Relaxed structures: Cmcm ZrSi2(010) on P-3m1 ZrSe2(0001)

11 cells of ZrSi2(010) on 12 of ZrSe2(0001), with [10-3] along [11-20]; the film is strained by +3.3% and −2.3% in the plane and −0.1% along its normal. The learned potential PET-MAD placed the film on the substrate, for up to three pairs of terminations. DFT then relaxed up to 6 Å on each side of the interface, with the rest of the substrate held and the rest of the film rigid, and the same atoms of each slab alone.

The interface (96 Se, 88 Si and 92 Zr atoms), relaxed in r2SCAN+rVV10:
276
Lattice="-11.3877 0 0 3.7959 -13.1494 0 0 0 50.4" pbc="T T F"
Se -5.692 -12.054 6.691
Se -1.896 -12.054 6.691
Se 1.899 -12.054 6.691
Se -7.59 -8.767 6.691
Se -3.795 -8.767 6.691
Se 0.001 -8.767 6.691
Se -9.488 -5.479 6.691
Se -5.692 -5.479 6.691
Se -1.896 -5.479 6.691
Se -7.59 -2.192 6.691
Se -3.795 -2.192 6.691
Se 0.001 -2.192 6.691
Zr -5.699 -9.871 8.254
Zr -1.903 -9.871 8.254
Zr 1.893 -9.871 8.254
Zr -7.597 -6.583 8.254
Zr -3.801 -6.583 8.254
Zr -0.005 -6.583 8.254
Zr -9.495 -3.296 8.254
Zr -5.699 -3.296 8.254
Zr -1.903 -3.296 8.254
Zr -7.597 -0.009 8.254
Zr -3.801 -0.009 8.254
Zr -0.005 -0.009 8.254
Se -7.593 -10.957 9.811
Se -3.797 -10.957 9.811
Se -0.002 -10.957 9.811
Se -5.695 -7.669 9.811
Se -1.899 -7.669 9.811
Se 1.897 -7.669 9.811
Se -7.593 -4.382 9.811
Se -3.797 -4.382 9.811
Se -0.002 -4.382 9.811
Se -9.491 -1.095 9.811
Se -5.695 -1.095 9.811
Se -1.899 -1.095 9.811
Se -5.694 -12.054 12.83
Se -1.898 -12.054 12.83
Se 1.898 -12.054 12.83
Se -7.592 -8.766 12.83
Se -3.796 -8.766 12.83
Se 0 -8.766 12.83
Se -9.49 -5.479 12.83
Se -5.694 -5.479 12.83
Se -1.898 -5.479 12.83
Se -7.592 -2.192 12.83
Se -3.796 -2.192 12.83
Se 0 -2.192 12.83
Zr -5.694 -9.862 14.397
Zr -1.898 -9.862 14.397
Zr 1.898 -9.862 14.397
Zr -7.592 -6.575 14.397
Zr -3.796 -6.575 14.397
Zr 0 -6.575 14.397
Zr -9.49 -3.287 14.397
Zr -5.694 -3.287 14.397
Zr -1.898 -3.287 14.397
Zr -7.592 0 14.397
Zr -3.796 0 14.397
Zr 0 0 14.397
Se -7.592 -10.958 15.965
Se -3.796 -10.958 15.965
Se 0 -10.958 15.965
Se -5.694 -7.671 15.965
Se -1.898 -7.671 15.965
Se 1.898 -7.671 15.965
Se -7.592 -4.383 15.965
Se -3.796 -4.383 15.965
Se 0 -4.383 15.965
Se -9.49 -1.096 15.965
Se -5.694 -1.096 15.965
Se -1.898 -1.096 15.965
Se -5.694 -12.054 19.022
Se -1.898 -12.054 19.022
Se 1.898 -12.054 19.022
Se -7.592 -8.766 19.022
Se -3.796 -8.766 19.022
Se 0 -8.766 19.022
Se -9.49 -5.479 19.022
Se -5.694 -5.479 19.022
Se -1.898 -5.479 19.022
Se -7.592 -2.192 19.022
Se -3.796 -2.192 19.022
Se 0 -2.192 19.022
Zr -5.694 -9.862 20.59
Zr -1.898 -9.862 20.59
Zr 1.898 -9.862 20.59
Zr -7.592 -6.575 20.59
Zr -3.796 -6.575 20.59
Zr 0 -6.575 20.59
Zr -9.49 -3.287 20.59
Zr -5.694 -3.287 20.59
Zr -1.898 -3.287 20.59
Zr -7.592 0 20.59
Zr -3.796 0 20.59
Zr 0 0 20.59
Se -7.592 -10.958 22.157
Se -3.796 -10.958 22.157
Se 0 -10.958 22.157
Se -5.694 -7.671 22.157
Se -1.898 -7.671 22.157
Se 1.898 -7.671 22.157
Se -7.592 -4.383 22.157
Se -3.796 -4.383 22.157
Se 0 -4.383 22.157
Se -9.49 -1.096 22.157
Se -5.694 -1.096 22.157
Se -1.898 -1.096 22.157
Se -5.727 -12.049 25.133
Se -1.907 -12.03 25.147
Se -3.809 -8.772 25.132
Se -0.035 -8.765 25.143
Se -7.628 -8.746 25.129
Se -5.737 -5.464 25.122
Se -1.926 -5.453 25.138
Se -9.521 -5.447 25.146
Se -7.639 -2.182 25.135
Se 1.87 -12.047 25.151
Se -3.801 -2.17 25.151
Se -0.033 -2.181 25.164
Zr -3.811 -13.123 26.668
Zr -0.021 -13.124 26.73
Zr 3.768 -13.13 26.711
Zr -5.733 -9.842 26.682
Zr -1.925 -9.839 26.727
Zr 1.873 -9.838 26.703
Zr -7.631 -6.555 26.693
Zr -3.83 -6.568 26.664
Zr -0.026 -6.563 26.692
Zr -9.513 -3.263 26.737
Zr -5.71 -3.261 26.659
Zr -1.914 -3.275 26.726
Se -5.726 -7.655 28.241
Se -5.73 -1.084 28.238
Se -3.847 -10.953 28.289
Se -7.61 -10.939 28.251
Se -0.02 -10.934 28.306
Se -1.939 -7.641 28.258
Se 1.868 -7.65 28.265
Se -7.601 -4.354 28.296
Se -3.86 -4.385 28.267
Se -0.023 -4.376 28.281
Se -9.493 -1.063 28.291
Se -1.921 -1.082 28.315
Si -4.096 -10.403 31.266
Si -3.92 -4.872 31.333
Si -7.925 -3.546 31.328
Si -8.967 -1.456 31.315
Si -6.548 -11.731 31.425
Si 0.405 -8.387 31.411
Si -6.509 -6.28 31.376
Si 2.801 -13.017 31.525
Si -0.752 -11.995 31.53
Si 1.624 -10.733 31.483
Si -1.889 -9.432 31.464
Si -8.737 -7.211 31.491
Si -1.775 -3.773 31.522
Si -5.34 -2.202 31.497
Si 0.13 -2.211 31.521
Si -3.349 -0.902 31.502
Si -6.536 -0.168 31.491
Si -7.62 -9.591 31.601
Si -5.291 -8.361 31.578
Si -2.964 -7.091 31.567
Si -0.727 -5.99 31.558
Si -9.858 -4.943 31.596
Zr -5.972 -4.212 33.344
Zr -4.645 -12.554 33.37
Zr -0.157 -10.167 33.641
Zr -1.536 -1.744 33.645
Zr -3.576 -8.916 33.741
Zr -7.019 -7.803 33.74
Zr 0.938 -6.591 33.741
Zr -9.476 -3.004 33.705
Zr -8.082 -11.341 33.785
Zr -2.498 -5.386 33.781
Zr -4.976 -0.585 33.812
Si -7.218 -1.812 34.344
Si 1.067 -12.538 34.398
Si -2.414 -11.362 34.368
Si -5.81 -10.181 34.377
Si 2.1 -8.977 34.381
Si -1.323 -7.771 34.402
Si -4.791 -6.541 34.369
Si -8.205 -5.365 34.365
Si -0.297 -4.173 34.413
Si -3.78 -3.01 34.359
Si -10.644 -0.585 34.375
Si 2.801 -13.145 35.959
Si -0.65 -11.95 35.959
Si -4.1 -10.755 35.959
Si -7.551 -9.559 35.959
Si 0.386 -8.364 35.959
Si -3.065 -7.168 35.959
Si -6.516 -5.973 35.959
Si -9.967 -4.778 35.959
Si -2.03 -3.582 35.959
Si -5.481 -2.387 35.959
Si -8.931 -1.191 35.959
Zr -2.892 -13.145 36.75
Zr -6.343 -11.949 36.75
Zr 1.594 -10.754 36.75
Zr -1.857 -9.559 36.75
Zr -5.308 -8.363 36.75
Zr -8.759 -7.168 36.75
Zr -0.822 -5.972 36.75
Zr -4.273 -4.777 36.75
Zr -7.723 -3.582 36.75
Zr 0.214 -2.386 36.75
Zr -3.237 -1.191 36.75
Si -4.616 -12.548 38.889
Si 1.078 -12.547 38.878
Si -8.067 -11.353 38.889
Si -2.372 -11.352 38.878
Si -5.823 -10.157 38.878
Si -0.13 -10.157 38.889
Si -3.581 -8.962 38.889
Si 2.114 -8.961 38.878
Si -7.032 -7.766 38.889
Si -1.337 -7.766 38.878
Si -4.788 -6.571 38.878
Si 0.905 -6.571 38.889
Si -8.239 -5.375 38.878
Si -2.545 -5.376 38.889
Si -5.996 -4.18 38.889
Si -0.302 -4.18 38.878
Si -9.447 -2.985 38.889
Si -3.753 -2.984 38.878
Si -7.204 -1.789 38.878
Si -1.51 -1.789 38.889
Si -10.654 -0.594 38.878
Si -4.961 -0.594 38.889
Zr 2.8 -13.148 40.994
Zr -0.651 -11.952 40.994
Zr -4.102 -10.757 40.994
Zr -7.553 -9.561 40.994
Zr 0.384 -8.366 40.994
Zr -3.066 -7.171 40.994
Zr -6.517 -5.975 40.994
Zr -9.968 -4.78 40.994
Zr -2.031 -3.584 40.994
Zr -5.482 -2.389 40.994
Zr -8.933 -1.194 40.994
Si -2.894 -13.147 41.897
Si -6.345 -11.952 41.897
Si 1.592 -10.756 41.897
Si -1.859 -9.561 41.897
Si -5.31 -8.366 41.897
Si -8.76 -7.17 41.897
Si -0.823 -5.975 41.897
Si -4.274 -4.779 41.897
Si -7.725 -3.584 41.897
Si 0.212 -2.389 41.897
Si -3.239 -1.193 41.897
Si -4.621 -12.551 43.58
Si -8.072 -11.356 43.58
Si -0.135 -10.161 43.58
Si -3.586 -8.965 43.58
Si -7.037 -7.77 43.58
Si 0.9 -6.574 43.58
Si -2.55 -5.379 43.58
Si -6.001 -4.184 43.58
Si -9.452 -2.988 43.58
Si -1.515 -1.793 43.58
Si -4.966 -0.597 43.58
Zr 1.072 -12.55 43.915
Zr -2.379 -11.354 43.915
Zr -5.83 -10.159 43.915
Zr 2.107 -8.964 43.915
Zr -1.344 -7.768 43.915
Zr -4.794 -6.573 43.915
Zr -8.245 -5.378 43.915
Zr -0.308 -4.182 43.915
Zr -3.759 -2.987 43.915
Zr -7.21 -1.791 43.915
Zr -10.661 -0.596 43.915

The strained slab of Cmcm ZrSi2(010) alone (88 Si and 44 Zr atoms), relaxed in r2SCAN+rVV10:
132
Lattice="-11.3877 0 0 3.7959 -13.1494 0 0 0 25.6" pbc="T T F"
Si -7.618 -9.253 6.396
Si -3.1 -7.247 6.351
Si 1.422 -5.078 6.449
Si -0.768 -11.587 6.504
Si 1.398 -10.55 6.533
Si -0.763 -6.11 6.53
Si -7.594 -3.784 6.539
Si -5.458 -2.694 6.534
Si -3.085 -12.895 6.57
Si -6.26 -12.043 6.604
Si -1.868 -9.466 6.633
Si -5.393 -8.271 6.553
Si -4.37 -4.805 6.618
Si 0.04 -2.226 6.598
Si -3.133 -1.391 6.587
Si -8.937 -0.965 6.581
Si -1.093 -0.157 6.607
Si -4.227 -10.806 6.69
Si 0.326 -8.352 6.722
Si -8.803 -7.171 6.663
Si -6.503 -5.94 6.714
Si -1.986 -3.47 6.661
Zr -5.006 -0.577 8.549
Zr 3.253 -11.33 8.588
Zr -9.464 -2.978 8.567
Zr -2.56 -5.37 8.687
Zr -3.639 -8.953 8.753
Zr -7.071 -7.73 8.828
Zr -4.66 -12.523 8.9
Zr -0.186 -10.114 8.872
Zr 0.873 -6.58 8.854
Zr -6.022 -4.192 8.883
Zr -1.548 -1.779 8.902
Si 1.027 -12.534 9.462
Si -2.411 -11.345 9.483
Si -5.886 -10.149 9.481
Si 2.081 -8.958 9.497
Si -1.392 -7.748 9.495
Si -4.809 -6.556 9.493
Si -8.285 -5.349 9.496
Si -0.324 -4.159 9.473
Si -3.791 -2.969 9.474
Si -7.237 -1.776 9.458
Si -10.695 -0.579 9.47
Si 2.764 -13.132 11.057
Si -0.687 -11.936 11.057
Si -4.138 -10.741 11.057
Si -7.589 -9.545 11.057
Si 0.348 -8.35 11.057
Si -3.103 -7.154 11.057
Si -6.554 -5.959 11.057
Si -10.005 -4.764 11.057
Si -2.068 -3.568 11.057
Si -5.518 -2.373 11.057
Si -8.969 -1.178 11.057
Zr -2.93 -13.131 11.849
Zr -6.381 -11.935 11.849
Zr 1.556 -10.74 11.849
Zr -1.895 -9.545 11.849
Zr -5.346 -8.349 11.849
Zr -8.796 -7.154 11.849
Zr -0.86 -5.958 11.849
Zr -4.31 -4.763 11.849
Zr -7.761 -3.568 11.849
Zr 0.176 -2.372 11.849
Zr -3.275 -1.177 11.849
Si -4.654 -12.534 13.988
Si 1.041 -12.534 13.977
Si -8.104 -11.339 13.988
Si -2.41 -11.338 13.977
Si -5.861 -10.143 13.977
Si -0.168 -10.143 13.988
Si -3.618 -8.948 13.988
Si 2.076 -8.947 13.977
Si -7.069 -7.753 13.988
Si -1.375 -7.752 13.977
Si -4.826 -6.557 13.977
Si 0.868 -6.557 13.988
Si -8.277 -5.361 13.977
Si -2.583 -5.362 13.988
Si -6.034 -4.166 13.988
Si -0.34 -4.166 13.977
Si -9.485 -2.971 13.988
Si -3.791 -2.97 13.977
Si -7.241 -1.775 13.977
Si -1.548 -1.776 13.988
Si -10.692 -0.58 13.977
Si -4.999 -0.58 13.988
Zr 2.762 -13.134 16.092
Zr -0.689 -11.938 16.092
Zr -4.139 -10.743 16.092
Zr -7.59 -9.547 16.092
Zr 0.347 -8.352 16.092
Zr -3.104 -7.157 16.092
Zr -6.555 -5.961 16.092
Zr -10.006 -4.766 16.092
Zr -2.069 -3.571 16.092
Zr -5.52 -2.375 16.092
Zr -8.971 -1.18 16.092
Si -2.932 -13.133 16.995
Si -6.382 -11.938 16.995
Si 1.554 -10.742 16.995
Si -1.897 -9.547 16.995
Si -5.347 -8.352 16.995
Si -8.798 -7.156 16.995
Si -0.861 -5.961 16.995
Si -4.312 -4.766 16.995
Si -7.763 -3.57 16.995
Si 0.174 -2.375 16.995
Si -3.277 -1.179 16.995
Si -4.659 -12.537 18.679
Si -8.109 -11.342 18.679
Si -0.173 -10.147 18.679
Si -3.623 -8.951 18.679
Si -7.074 -7.756 18.679
Si 0.863 -6.56 18.679
Si -2.588 -5.365 18.679
Si -6.039 -4.17 18.679
Si -9.49 -2.974 18.679
Si -1.553 -1.779 18.679
Si -5.004 -0.583 18.679
Zr 1.034 -12.536 19.014
Zr -2.417 -11.341 19.014
Zr -5.867 -10.145 19.014
Zr 2.07 -8.95 19.014
Zr -1.381 -7.754 19.014
Zr -4.832 -6.559 19.014
Zr -8.283 -5.364 19.014
Zr -0.346 -4.168 19.014
Zr -3.797 -2.973 19.014
Zr -7.248 -1.777 19.014
Zr -10.698 -0.582 19.014
